Relaxed structures from a DFT study of interstitial H in amorphous Ga-Zn oxide (Ga:Zn = 1:5)

They can include metastable forms and reference structures, such as a clean host or a free molecule. Learned potentials proposed many of the starting structures, and made any amorphous part.

A periodic cell (Ga12HO78Zn60, charge -1), relaxed in r2SCAN:
151
Lattice="12.244 0 0 0 12.244 0 0 0 12.244" pbc="T T T"
Zn 9.051 4.542 0.006
O 2.781 9.802 0.025
Zn 8.905 11.849 0.034
Ga 1.024 3.578 0.213
H 5.549 6.55 0.162
O 4.949 12.141 0.227
Ga 3.877 8.319 0.299
O 10.267 10.039 0.275
Zn 5.701 10.332 0.406
O 7.589 10.524 0.445
Zn 7.404 2.309 0.545
O 0.964 5.364 0.6
O 0.065 0.409 0.724
Ga 8.756 9.134 0.777
O 9.426 2.502 0.919
Zn 5.905 5.109 0.878
Zn 2.825 5.831 1.085
Zn 11.537 6.24 1.288
O 9.776 5.481 1.505
Zn 11.251 11.261 1.542
O 5.202 8.865 1.654
O 0.311 9.81 1.738
O 3.119 1.402 1.79
O 0.541 2.855 1.802
O 4.179 4.724 1.778
Ga 1.231 1.137 1.943
O 2.704 7.68 1.851
Zn 2.236 9.829 1.879
Zn 5.107 0.686 2.058
O 6.258 2.288 2.097
O 9.5 12.043 2.066
Ga 9.537 1.599 2.533
O 6.579 6.049 2.59
O 8.339 9.045 2.635
Zn 3.585 3.087 2.747
Zn 6.648 7.969 2.754
Zn 8.492 5.629 2.889
Zn 7.938 11.075 2.938
O 12.189 6.816 3.034
O 5.992 11.457 2.96
Zn 12.055 8.809 3.235
Zn 4.92 9.852 3.356
Zn 4.998 5.37 3.509
Zn 1.942 7.081 3.521
O 3.111 10.473 3.477
O 1.022 0.318 3.553
Zn 0.138 3.58 3.58
O 10.871 2.152 3.664
O 8.234 1.607 3.846
Ga 6.758 2.811 3.899
O 2.059 3.72 3.914
O 5.011 3.519 4.178
O 7.949 4.25 4.306
Zn 2.695 0.047 4.404
Zn 10.842 6.444 4.409
O 8.901 6.778 4.468
Zn 9.053 8.757 4.511
O 4.37 0.906 4.635
O 3.495 6.22 4.562
O 5.999 8.646 4.557
Zn 11.888 0.877 4.745
O 10.925 9.125 4.693
Zn 9.651 3.35 4.801
O 11.189 4.551 4.784
O 1.236 8.416 4.794
Zn 5.994 11.977 4.879
O 7.88 11.23 4.966
Zn 2.507 9.757 5.192
Ga 2.692 4.701 5.284
Zn 8.906 0.566 5.448
Zn 4.797 7.484 5.602
Zn 7.68 5.698 5.657
Ga 4.657 2.185 5.94
O 6.518 2.236 5.908
O 10.697 12.213 5.991
Ga 12.158 8.551 6.093
Zn 6.912 9.627 6.214
O 2.124 11.434 6.201
O 0.417 1.852 6.278
O 11.314 6.899 6.375
O 3.702 8.846 6.382
O 9.339 2.372 6.456
O 3.65 3.644 6.537
O 5.877 6.108 6.505
O 8.807 9.077 6.529
O 5.566 10.998 6.532
O 1.39 4.931 6.624
Zn 11.647 4.921 6.645
Zn 10.003 10.639 6.872
Zn 1.707 2.923 7.103
Zn 0.416 11.909 7.054
O 11.86 9.987 7.243
Ga 7.703 2.451 7.335
Zn 9.697 7.445 7.287
Zn 3.744 11.262 7.264
Zn 11.042 1.968 7.444
O 4.4 1.014 7.512
O 8.478 5.987 7.456
Zn 4.652 5.074 7.619
O 1.14 7.997 7.941
Zn 6.123 12.233 7.918
O 7.833 0.767 8.027
Ga 2.939 8.492 7.991
O 10.929 3.928 8.143
Zn 1.625 6.109 8.14
Zn 6.833 6.875 8.174
O 3.546 6.767 8.363
O 6.755 8.838 8.361
O 11.949 0.586 8.665
O 7.47 3.593 8.719
Zn 9.08 4.675 8.79
O 2.063 2.609 8.911
Zn 8.532 9.334 8.87
O 3.414 10.021 8.939
O 9.536 10.928 8.871
Zn 11.943 8.932 8.952
O 10.146 8.086 9.138
Zn 3.68 1.532 9.21
O 4.439 4.438 9.416
Zn 5.362 9.638 9.521
Zn 8.693 0.374 9.656
O 5.983 11.454 9.678
O 1.106 5.318 9.82
Zn 11.643 4.325 9.914
O 6.339 6.253 9.897
Zn 11.209 11.423 9.873
Zn 0.894 1.43 9.963
Zn 2.673 4.043 10.07
Zn 4.411 6.343 10.128
Zn 6.155 3.792 10.192
O 0.349 10.114 10.382
O 2.495 0.409 10.535
O 5.021 2.004 10.574
O 9.901 5.108 10.556
Zn 2.325 10.715 10.616
Zn 10.02 7.088 10.83
Ga 5.913 0.45 10.992
O 10.148 0.375 10.974
O 12.145 2.844 11.124
Zn 1.177 6.63 11.26
O 5.296 8.825 11.277
O 7.619 0.953 11.398
Zn 6.684 7.365 11.425
O 3.142 6.854 11.519
O 2.686 3.251 11.825
O 11.732 7.393 11.824
O 8.49 7.709 11.912
Zn 3.448 1.429 11.995
O 7.114 4.089 11.981
Zn 12.042 9.294 12.091
Zn 10.965 1.667 12.166

A periodic cell (Ga12HO78Zn60, charge -1), relaxed in HSE06:
151
Lattice="12.244 0 0 0 12.244 0 0 0 12.244" pbc="T T T"
O 2.81 9.807 0.022
Zn 8.886 11.856 0.053
Ga 1.026 3.567 0.206
H 5.534 6.556 0.155
O 4.956 12.147 0.235
Ga 3.879 8.314 0.286
O 10.259 10.031 0.309
O 7.577 10.499 0.338
Zn 5.693 10.325 0.403
Zn 7.41 2.325 0.559
O 0.965 5.353 0.575
O 0.043 0.435 0.757
Ga 8.733 9.141 0.765
O 9.423 2.495 0.935
Zn 5.887 5.111 0.88
Zn 2.819 5.838 1.065
Zn 11.537 6.217 1.253
O 9.772 5.471 1.5
Zn 11.243 11.266 1.542
O 5.181 8.869 1.651
O 0.332 9.832 1.694
O 3.116 1.392 1.807
O 0.565 2.872 1.811
O 4.161 4.722 1.775
O 2.699 7.675 1.849
Zn 2.251 9.828 1.873
Ga 1.227 1.15 1.96
Zn 5.117 0.685 2.069
O 6.276 2.275 2.119
O 9.473 12.044 2.071
Ga 9.531 1.596 2.541
O 6.563 6.05 2.589
O 8.285 9.063 2.61
Zn 3.568 3.089 2.755
Zn 6.61 7.967 2.752
Zn 8.47 5.622 2.872
O 12.179 6.792 3.012
Zn 7.939 11.081 2.982
O 5.993 11.451 2.972
Zn 12.04 8.759 3.117
Zn 4.913 9.853 3.359
Zn 4.979 5.362 3.501
Zn 1.946 7.093 3.526
O 3.103 10.457 3.498
O 1.026 0.335 3.565
Zn 0.143 3.58 3.588
O 10.869 2.153 3.66
O 8.246 1.622 3.867
Ga 6.758 2.817 3.911
O 2.058 3.729 3.939
O 5.011 3.518 4.177
O 7.953 4.251 4.305
Zn 2.699 0.032 4.409
Zn 10.828 6.405 4.374
O 8.903 6.775 4.44
Zn 9.014 8.746 4.479
O 10.869 9.207 4.522
O 4.371 0.907 4.65
O 3.487 6.224 4.57
O 5.983 8.643 4.569
O 1.184 8.445 4.747
Zn 11.891 0.896 4.75
Zn 9.648 3.34 4.807
O 11.19 4.543 4.799
Zn 5.987 11.977 4.894
O 7.875 11.249 4.994
Zn 2.466 9.751 5.213
Ga 2.703 4.706 5.298
Zn 8.921 0.574 5.462
Zn 7.681 5.709 5.648
Zn 4.776 7.497 5.633
O 6.518 2.256 5.92
Ga 12.005 8.642 5.904
Ga 4.663 2.179 5.952
O 10.713 12.198 5.99
Zn 6.923 9.632 6.23
O 2.116 11.437 6.21
O 0.421 1.866 6.282
O 11.322 6.962 6.323
O 3.633 8.825 6.409
O 9.346 2.373 6.471
O 3.662 3.643 6.537
O 5.888 6.116 6.499
O 8.833 9.079 6.496
O 5.561 10.986 6.54
O 1.411 4.946 6.644
Zn 11.677 4.97 6.636
Zn 9.992 10.658 6.907
Zn 0.403 11.917 7.05
Zn 1.716 2.933 7.111
O 11.868 9.936 7.196
Ga 7.71 2.445 7.34
Zn 9.707 7.452 7.285
Zn 3.739 11.239 7.263
Zn 11.061 2.002 7.449
O 8.494 5.994 7.442
O 4.405 1.004 7.512
Zn 4.67 5.069 7.626
Zn 6.119 12.231 7.922
O 7.831 0.766 8.023
O 10.949 3.963 8.129
Ga 2.95 8.478 8.058
Zn 1.682 6.086 8.186
Zn 6.842 6.882 8.162
O 3.614 6.752 8.345
O 1.212 7.951 8.268
O 6.779 8.848 8.351
O 11.951 0.596 8.663
O 7.494 3.584 8.722
Zn 9.092 4.682 8.779
O 2.084 2.589 8.908
Zn 11.943 8.926 8.94
Zn 8.546 9.329 8.899
O 3.452 10.029 8.949
O 9.534 10.933 8.87
O 10.133 8.091 9.137
Zn 3.683 1.498 9.215
O 4.462 4.433 9.432
Zn 5.392 9.652 9.528
Zn 8.664 0.366 9.669
O 6.026 11.462 9.689
O 1.135 5.258 9.841
Zn 11.652 4.317 9.914
O 6.363 6.267 9.886
Zn 11.198 11.45 9.878
Zn 0.907 1.43 9.962
Zn 2.707 4.003 10.087
Zn 4.436 6.338 10.13
Zn 6.168 3.76 10.19
O 0.325 10.145 10.375
O 2.494 0.394 10.538
O 9.911 5.109 10.55
O 5.026 1.987 10.566
Zn 2.313 10.699 10.611
Zn 10.027 7.089 10.831
Ga 5.92 0.448 11.005
O 10.126 0.375 10.983
O 12.143 2.833 11.128
Zn 1.183 6.62 11.225
O 5.298 8.814 11.269
O 7.613 0.966 11.414
Zn 6.697 7.372 11.412
O 3.151 6.852 11.514
O 2.681 3.21 11.835
O 11.745 7.395 11.808
O 8.499 7.697 11.924
Zn 3.444 1.395 12.006
O 7.108 4.094 11.989
Zn 12.024 9.301 12.067
Zn 10.951 1.669 12.164
Zn 9.041 4.557 12.235

A periodic cell (Ga12HO78Zn60, charge -1), relaxed in r2SCAN:
151
Lattice="12.244 0 0 0 12.244 0 0 0 12.244" pbc="T T T"
Zn 8.879 11.88 0.037
O 2.958 9.779 0.072
Ga 1.007 3.597 0.18
O 10.229 10.059 0.241
O 4.943 12.182 0.207
Ga 4.013 8.239 0.384
Zn 5.657 10.37 0.41
O 0.963 5.408 0.495
O 7.564 10.568 0.541
Zn 7.366 2.367 0.557
O 0.019 0.444 0.718
Zn 5.645 5.147 0.76
Ga 8.732 9.139 0.762
O 9.387 2.522 0.908
Zn 2.782 5.785 1.079
Zn 11.491 6.224 1.282
O 9.717 5.474 1.497
Zn 11.248 11.255 1.51
O 5.263 8.873 1.689
O 0.289 9.777 1.706
O 3.082 1.381 1.789
O 0.564 2.907 1.797
O 2.682 7.654 1.82
Zn 2.221 9.761 1.847
Ga 1.191 1.158 1.933
O 4.072 4.637 1.868
Zn 5.053 0.693 2.051
O 6.232 2.265 2.113
O 9.501 12.053 2.051
O 6.482 6.055 2.429
Ga 9.545 1.608 2.503
O 8.357 9.031 2.626
Zn 6.677 7.953 2.739
Zn 3.52 3.026 2.824
Zn 8.391 5.618 2.839
Zn 7.881 11.075 2.826
O 12.167 6.789 3.022
O 5.937 11.477 2.968
Zn 12.056 8.795 3.235
Zn 4.893 9.86 3.35
O 0.98 0.297 3.523
Zn 4.98 5.333 3.484
Zn 1.935 7.054 3.5
O 3.071 10.426 3.475
O 10.879 2.15 3.642
Zn 0.114 3.577 3.592
O 8.262 1.659 3.833
Ga 6.733 2.798 3.884
O 2.017 3.668 3.995
O 4.997 3.503 4.229
O 7.882 4.271 4.292
Zn 2.645 -0.001 4.38
Zn 10.806 6.422 4.39
O 8.854 6.773 4.42
O 5.981 8.623 4.523
Zn 9.096 8.732 4.478
O 4.293 0.906 4.626
O 3.486 6.207 4.57
Zn 11.869 0.862 4.735
O 10.938 9.13 4.708
Zn 9.606 3.346 4.763
O 11.149 4.54 4.791
O 1.23 8.379 4.778
O 7.865 11.258 4.865
Zn 5.97 12.061 4.869
Zn 2.505 9.708 5.202
Ga 2.665 4.708 5.311
Zn 8.915 0.561 5.393
Zn 4.789 7.478 5.6
Zn 7.668 5.708 5.65
O 6.497 2.111 5.862
Ga 4.623 2.189 5.92
Zn 6.977 9.727 5.913
O 10.673 12.201 5.979
Ga 12.18 8.518 6.111
O 2.118 11.396 6.191
O 0.405 1.809 6.28
O 9.318 2.366 6.423
O 11.27 6.894 6.354
O 3.707 8.826 6.414
O 5.865 6.122 6.537
O 8.732 9.096 6.542
O 5.607 10.972 6.515
O 3.629 3.639 6.555
O 1.368 4.934 6.655
Zn 11.619 4.925 6.651
Zn 10.01 10.624 6.875
Zn 1.672 2.913 7.101
Zn 0.423 11.903 7.058
O 11.86 9.977 7.24
Zn 3.756 11.247 7.226
Ga 7.68 2.416 7.29
Zn 9.675 7.472 7.293
Zn 11.016 1.941 7.426
O 8.486 5.983 7.428
O 4.394 0.987 7.494
Zn 4.623 5.068 7.618
O 1.142 7.986 7.862
Zn 6.125 12.23 7.902
O 7.841 0.754 8.017
Ga 2.939 8.482 8.031
O 10.889 3.897 8.125
Zn 1.611 6.108 8.189
Zn 6.84 6.775 8.206
O 3.55 6.776 8.459
O 7.404 3.595 8.633
O 11.937 0.572 8.663
Zn 9.045 4.63 8.744
O 2.045 2.557 8.898
O 6.873 8.627 8.925
Zn 8.588 9.368 8.942
O 3.416 10.034 8.937
O 9.567 10.945 8.861
Zn 11.993 8.933 8.955
O 10.195 8.081 9.121
Zn 3.668 1.505 9.198
O 4.377 4.414 9.391
Zn 8.699 0.389 9.646
Zn 5.306 9.718 9.559
O 6.02 11.485 9.677
O 1.03 5.262 9.81
Zn 11.574 4.291 9.909
O 6.382 6.085 9.949
Zn 11.221 11.423 9.896
Zn 0.885 1.395 9.974
Zn 2.614 4.02 10.04
Zn 6.136 3.84 10.16
Zn 4.42 6.278 10.169
O 0.348 10.106 10.413
O 2.482 0.366 10.548
O 5.006 2.023 10.541
O 9.818 5.084 10.522
Zn 2.338 10.659 10.69
Zn 9.966 7.064 10.791
H 2.203 7.712 10.794
Zn 6.83 7.692 10.906
O 10.129 0.378 10.966
Ga 5.917 0.497 10.981
O 12.123 2.832 11.116
Zn 1.064 6.71 11.179
O 5.326 8.864 11.3
O 7.614 1.002 11.407
O 2.665 3.237 11.8
O 11.576 7.348 11.866
O 8.451 7.723 11.888
Zn 3.424 1.422 11.985
O 6.993 4.15 12.009
O 4.284 6.43 12.089
Zn 11.968 9.232 12.073
Zn 10.913 1.697 12.151
Zn 8.92 4.643 12.223

A periodic cell (Ga12HO78Zn60, charge -1), relaxed in HSE06:
151
Lattice="12.244 0 0 0 12.244 0 0 0 12.244" pbc="T T T"
O 2.953 9.772 0.068
Zn 8.873 11.889 0.058
Ga 1.002 3.592 0.18
O 4.948 12.181 0.209
O 10.229 10.056 0.261
Ga 4.008 8.242 0.379
Zn 5.659 10.365 0.406
O 0.962 5.399 0.494
O 7.564 10.564 0.538
Zn 7.38 2.383 0.556
O 0.018 0.453 0.733
Zn 5.641 5.156 0.765
Ga 8.729 9.143 0.761
O 9.389 2.502 0.92
Zn 2.786 5.789 1.066
Zn 11.487 6.219 1.278
O 9.706 5.477 1.488
Zn 11.25 11.259 1.513
O 5.251 8.876 1.685
O 0.289 9.78 1.713
O 3.08 1.379 1.79
O 0.571 2.91 1.799
O 2.683 7.647 1.823
Zn 2.22 9.756 1.844
Ga 1.193 1.166 1.94
O 4.066 4.633 1.863
Zn 5.069 0.695 2.046
O 6.251 2.258 2.119
O 9.496 12.05 2.064
O 6.478 6.057 2.432
Ga 9.543 1.601 2.512
O 8.348 9.023 2.619
Zn 6.659 7.957 2.738
Zn 3.511 3.028 2.826
Zn 8.387 5.618 2.841
Zn 7.879 11.066 2.836
O 12.166 6.78 3.02
O 5.937 11.477 2.977
Zn 12.058 8.777 3.227
Zn 4.89 9.864 3.344
O 0.985 0.313 3.528
Zn 4.971 5.321 3.475
Zn 1.938 7.056 3.503
O 3.067 10.417 3.48
O 10.876 2.15 3.641
Zn 0.111 3.579 3.59
O 8.267 1.668 3.844
Ga 6.736 2.802 3.886
O 2.014 3.673 4.002
O 5.001 3.497 4.225
O 7.882 4.27 4.296
Zn 10.812 6.417 4.397
O 8.859 6.766 4.417
Zn 2.647 12.234 4.381
O 5.976 8.624 4.524
Zn 9.092 8.722 4.471
O 4.292 0.908 4.635
O 3.486 6.199 4.573
Zn 11.873 0.876 4.737
O 10.934 9.103 4.696
Zn 9.603 3.338 4.768
O 11.144 4.536 4.793
O 1.226 8.377 4.778
O 7.867 11.26 4.87
Zn 5.972 12.067 4.874
Zn 2.496 9.707 5.205
Ga 2.672 4.703 5.313
Zn 8.923 0.562 5.392
Zn 4.784 7.48 5.603
Zn 7.667 5.712 5.652
O 6.498 2.118 5.87
Ga 4.629 2.184 5.923
Zn 6.972 9.736 5.909
O 10.679 12.19 5.969
Ga 12.17 8.515 6.096
O 2.116 11.392 6.192
O 0.409 1.806 6.288
O 9.319 2.362 6.432
O 11.279 6.891 6.358
O 3.701 8.828 6.413
O 3.639 3.637 6.546
O 5.864 6.129 6.542
O 8.729 9.093 6.535
O 5.609 10.979 6.519
Zn 11.633 4.92 6.643
O 1.381 4.929 6.659
Zn 10.012 10.62 6.874
Zn 1.681 2.913 7.103
Zn 0.415 11.9 7.055
O 11.859 9.965 7.227
Zn 3.756 11.245 7.221
Ga 7.684 2.413 7.293
Zn 9.68 7.47 7.283
Zn 11.024 1.943 7.429
O 8.486 5.99 7.426
O 4.392 0.985 7.495
Zn 4.619 5.069 7.62
O 1.149 7.988 7.866
Zn 6.122 12.236 7.906
O 7.833 0.763 8.029
Ga 2.939 8.482 8.027
O 10.896 3.898 8.122
Zn 1.621 6.114 8.191
Zn 6.843 6.783 8.204
O 3.553 6.782 8.453
O 7.415 3.594 8.63
O 11.942 0.57 8.668
Zn 9.054 4.633 8.733
O 2.055 2.551 8.896
O 6.879 8.634 8.927
Zn 11.999 8.934 8.944
Zn 8.602 9.361 8.939
O 3.421 10.026 8.931
O 9.558 10.95 8.854
O 10.197 8.085 9.111
Zn 3.669 1.493 9.203
O 4.375 4.426 9.397
Zn 5.311 9.727 9.562
Zn 8.682 0.38 9.659
O 6.012 11.496 9.683
O 1.034 5.258 9.803
Zn 11.575 4.29 9.906
O 6.381 6.095 9.944
Zn 11.206 11.428 9.891
Zn 0.893 1.399 9.971
Zn 2.616 4.007 10.043
Zn 6.138 3.845 10.15
Zn 4.425 6.288 10.165
O 0.333 10.105 10.408
O 2.481 0.359 10.55
O 5.004 2.021 10.542
O 9.823 5.101 10.51
Zn 2.328 10.652 10.685
Zn 9.976 7.079 10.788
H 2.217 7.702 10.795
Zn 6.831 7.705 10.895
O 10.119 0.371 10.975
Ga 5.913 0.502 10.987
O 12.119 2.834 11.118
Zn 1.058 6.695 11.176
O 5.321 8.865 11.298
O 7.607 0.998 11.415
O 2.651 3.224 11.799
O 11.583 7.353 11.866
O 8.454 7.739 11.877
Zn 3.419 1.414 11.987
O 6.991 4.159 12.007
Zn 10.911 1.693 12.149
O 4.286 6.438 12.088
Zn 11.965 9.237 12.078
Zn 8.904 4.685 12.2
